Relaxed surfaces of Li2Hf3Te7 (R3)

Miller indices refer to the conventional cell with roughly a = 10.7 Å, c = 20.4 Å. A slab's termination, or an adsorbate's site, needn't be the most stable one. Unless it was free, the lattice is the bulk crystal's, which may come from another functional.

A (0001) slab (24 Hf, 16 Li and 56 Te atoms), relaxed in r2SCAN+rVV10 with the first 34 atoms held:
96
Lattice="10.7111 0 0 0 18.5522 0 0 0 28.9701" pbc="T T F"
Te 2.26 0.45 12.716
Te 9.192 1.732 12.716
Te 5.356 3.092 12.721
Te 1.583 4.385 12.744
Te 8.362 5.712 12.744
Te 4.615 7.094 12.716
Te 0.766 8.455 12.744
Te 7.615 9.726 12.716
Te 3.836 11.008 12.716
Te 0 12.368 12.721
Te 6.939 13.661 12.744
Te 3.006 14.989 12.744
Te 9.971 16.371 12.716
Te 6.122 17.731 12.744
Li 9.936 3.929 14.485
Li 2.341 6.641 14.485
Li 9.146 7.983 14.485
Li 4.581 13.205 14.485
Li 7.696 15.917 14.485
Li 3.79 17.259 14.485
Te 4.548 0.818 16.252
Te 0.811 2.189 16.308
Te 7.729 3.53 16.252
Te 3.79 4.929 16.252
Te 0 6.184 16.349
Te 6.846 7.479 16.308
Te 3.054 8.884 16.308
Te 9.903 10.094 16.252
Te 6.167 11.465 16.308
Te 2.373 12.806 16.252
Te 9.145 14.205 16.252
Te 5.356 15.46 16.349
Te 1.49 16.755 16.308
Te 8.41 18.16 16.308
Li 2.316 0.508 8.121
Li 7.628 9.74 8.098
Li 9.943 16.292 8.129
Te 6.859 1.297 9.318
Te 3.076 2.736 9.328
Te 9.894 3.87 9.252
Te 6.162 5.299 9.312
Te 2.402 6.619 9.262
Te 9.2 7.965 9.28
Te 1.501 10.567 9.315
Te 8.433 11.999 9.322
Te 4.535 13.129 9.256
Te 0.823 14.532 9.335
Te 7.64 15.882 9.308
Te 3.832 17.241 9.287
Te 10.683 0.018 9.356
Te 5.321 9.251 9.352
Hf 4.613 0.904 11.039
Hf 0.688 2.375 11.019
Hf 7.66 3.569 11.011
Hf 3.841 4.934 11.028
Li 0.047 6.098 10.963
Hf 7.013 7.512 10.995
Hf 2.969 8.713 10.98
Hf 9.981 10.145 11.046
Hf 6.047 11.568 10.99
Hf 2.348 12.775 11.026
Li 5.312 15.336 10.997
Hf 1.668 16.786 11.032
Hf 8.302 18.041 11.028
Hf 9.161 14.153 11.077
Hf 2.29 0.403 17.987
Hf 9.183 1.81 18.008
Li 5.4 3.114 17.983
Hf 1.62 4.444 17.979
Hf 8.369 5.653 18.017
Hf 4.6 7.052 18.014
Hf 0.707 8.572 18.028
Hf 7.671 9.7 18.014
Li 0.012 12.351 17.996
Hf 6.987 13.625 18.01
Hf 3.02 14.861 17.985
Hf 9.942 16.288 18.018
Hf 6.088 17.812 17.982
Hf 3.776 11.03 18.056
Te 7.002 1.289 19.75
Te 9.951 4.002 19.704
Te 2.241 6.654 19.711
Te 9.203 7.941 19.7
Te 5.351 9.266 19.704
Te 4.595 13.268 19.712
Te 0.824 14.667 19.746
Te 7.606 15.91 19.707
Te 3.841 17.172 19.693
Te 0.004 18.547 19.679
Te 2.91 2.609 19.772
Te 6.174 5.392 19.753
Te 1.581 10.581 19.751
Te 8.315 11.839 19.757
Li 4.638 0.88 20.831
Li 3.842 4.872 20.85
Li 9.21 14.073 20.864

A (0001) slab (12 Hf, 8 Li and 28 Te atoms), relaxed in r2SCAN+rVV10 with the first 24 atoms held:
48
Lattice="10.7111 0 0 -5.3556 9.2761 0 0 0 27.2292" pbc="T T F"
Hf 4.585 0.871 11.035
Hf 0.708 2.333 11.015
Hf 7.664 3.535 11.035
Hf 3.817 4.87 11.035
Li 0 6.184 10.957
Hf -3.689 7.497 11.015
Hf 2.982 8.723 11.015
Te 2.26 0.45 12.716
Te 9.192 1.732 12.716
Te 5.356 3.092 12.721
Te 1.583 4.385 12.744
Te -2.35 5.712 12.744
Te 4.615 7.094 12.716
Te 0.766 8.455 12.744
Li -0.775 3.929 14.485
Li 2.341 6.641 14.485
Li -1.566 7.983 14.485
Te 4.548 0.818 16.252
Te 0.811 2.189 16.308
Te 7.729 3.53 16.252
Te 3.79 4.929 16.252
Te 0 6.184 16.349
Te -3.866 7.479 16.308
Te 3.054 8.884 16.308
Li 2.393 0.494 8.129
Li 9.087 1.826 8.129
Li 4.587 6.956 8.129
Te 0 0 9.258
Te 6.812 1.292 9.288
Te 3.068 2.73 9.288
Te -0.774 3.995 9.258
Te 6.186 5.254 9.288
Te 2.283 6.609 9.258
Te -1.509 7.949 9.258
Li 5.356 3.092 17.974
Hf 2.334 0.474 18.055
Hf 9.134 1.784 18.055
Hf 1.639 4.376 18.051
Hf -2.385 5.668 18.051
Hf 4.599 7.018 18.055
Hf 0.746 8.508 18.051
Te 0 0 19.7
Te 6.936 1.297 19.734
Te 3.011 2.621 19.734
Te -0.754 3.994 19.712
Te 6.12 5.358 19.734
Te 2.274 6.626 19.712
Te -1.519 7.932 19.712
